Relaxed surfaces of FNaSrTe (P4/nmm)

Miller indices refer to the conventional cell with roughly a = 4.5 Å, c = 10.1 Å. A slab's termination, or an adsorbate's site, needn't be the most stable one. Unless it was free, the lattice is the bulk crystal's, which may come from another functional.

A (001) slab (8 F, 8 Na, 8 Sr and 8 Te atoms), relaxed in r2SCAN:
32
Lattice="4.4588 0 0 0 8.9176 0 0 0 35.3433" pbc="T T F"
Na 3.348 0.797 8.251
Na 3.348 5.884 8.251
Te 1.118 7.799 8.944
Te 3.349 3.34 9.889
Sr 1.119 1.198 11.476
Sr 1.119 5.483 11.477
F 3.348 1.019 12.639
F 3.348 5.662 12.638
F 1.119 7.8 12.642
F 1.119 3.34 12.8
Sr 3.349 3.34 13.896
Sr 3.348 7.799 13.923
Te 1.118 1.107 15.599
Te 1.118 5.573 15.596
Na 3.347 1.11 17.681
Na 1.118 3.34 17.673
Na 3.347 5.569 17.674
Na 1.117 7.798 17.681
Te 3.347 3.343 19.755
Te 3.347 7.795 19.759
Sr 1.117 5.568 21.433
Sr 1.116 1.111 21.459
F 3.345 1.11 22.555
F 1.116 3.431 22.716
F 3.346 5.568 22.713
F 1.116 7.705 22.718
Sr 3.346 3.252 23.879
Sr 3.346 7.884 23.877
Te 1.116 1.111 25.466
Te 3.34 5.569 26.411
Na 1.11 3.654 27.105
Na 1.111 7.485 27.104

A (102) slab (8 F, 8 Na, 8 Sr and 8 Te atoms), relaxed in r2SCAN:
32
Lattice="4.4588 0 0 0 13.3775 0 0 0 27.0326" pbc="T T F"
Na 3.344 5.94 7.304
Te 3.344 2.775 7.876
F 3.344 12.327 7.918
Sr 1.115 0.114 8.596
Te 1.115 7.536 8.756
Sr 3.344 10.14 8.874
Na 1.115 4.413 9.085
F 1.115 11.052 9.492
Na 3.344 2.942 10.847
F 3.344 9.59 11.216
Te 3.344 13.253 11.367
Sr 3.344 7.189 11.846
Sr 1.115 10.566 12.039
Te 1.115 4.531 12.254
Na 1.115 1.505 12.638
F 1.115 8.144 12.691
F 3.344 6.722 14.341
Na 3.344 13.361 14.395
Te 3.344 10.335 14.779
Sr 3.344 4.299 14.993
Sr 1.115 7.677 15.187
Te 1.115 1.613 15.665
F 1.115 5.276 15.816
Na 1.115 11.924 16.186
F 3.344 3.814 17.541
Na 3.344 10.453 17.947
Sr 1.115 4.726 18.159
Te 3.344 7.33 18.277
Sr 3.344 1.374 18.437
F 1.115 2.539 19.115
Te 1.115 12.09 19.156
Na 1.115 8.926 19.728

A (001) slab (12 F, 12 Na, 12 Sr and 12 Te atoms), relaxed in r2SCAN with the first 20 atoms held:
48
Lattice="4.4588 0 0 0 8.9176 0 0 0 45.3149" pbc="T T F"
Na 3.344 1.115 17.672
Na 1.115 3.344 17.672
Na 3.344 5.573 17.672
Na 1.115 7.803 17.672
Te 3.344 3.344 19.752
Te 3.344 7.803 19.752
Sr 1.115 1.115 21.445
Sr 1.115 5.573 21.445
F 3.344 1.115 22.657
F 1.115 3.344 22.657
F 3.344 5.573 22.657
F 1.115 7.803 22.657
Sr 3.344 3.344 23.87
Sr 3.344 7.803 23.87
Te 1.115 1.115 25.563
Te 1.115 5.573 25.563
Na 3.344 1.115 27.643
Na 1.115 3.344 27.643
Na 3.344 5.573 27.643
Na 1.115 7.803 27.643
Na 3.345 0.801 8.245
Na 3.345 5.888 8.245
Te 1.116 7.803 8.938
Te 3.346 3.345 9.883
Sr 1.117 1.202 11.471
Sr 1.117 5.487 11.471
F 3.346 1.023 12.633
F 3.346 5.666 12.632
F 1.117 7.804 12.636
F 1.117 3.344 12.795
Sr 3.346 3.344 13.89
Sr 3.346 7.804 13.917
Te 1.115 1.111 15.593
Te 1.116 5.577 15.59
Te 3.344 3.347 29.721
Te 3.344 7.799 29.725
Sr 1.113 1.115 31.424
Sr 1.114 5.572 31.398
F 3.343 1.115 32.52
F 1.114 3.435 32.682
F 3.344 5.572 32.679
F 1.114 7.709 32.684
Sr 3.343 3.257 33.845
Sr 3.343 7.889 33.843
Te 1.114 1.115 35.432
Te 3.338 5.573 36.376
Na 1.108 3.658 37.07
Na 1.108 7.489 37.07
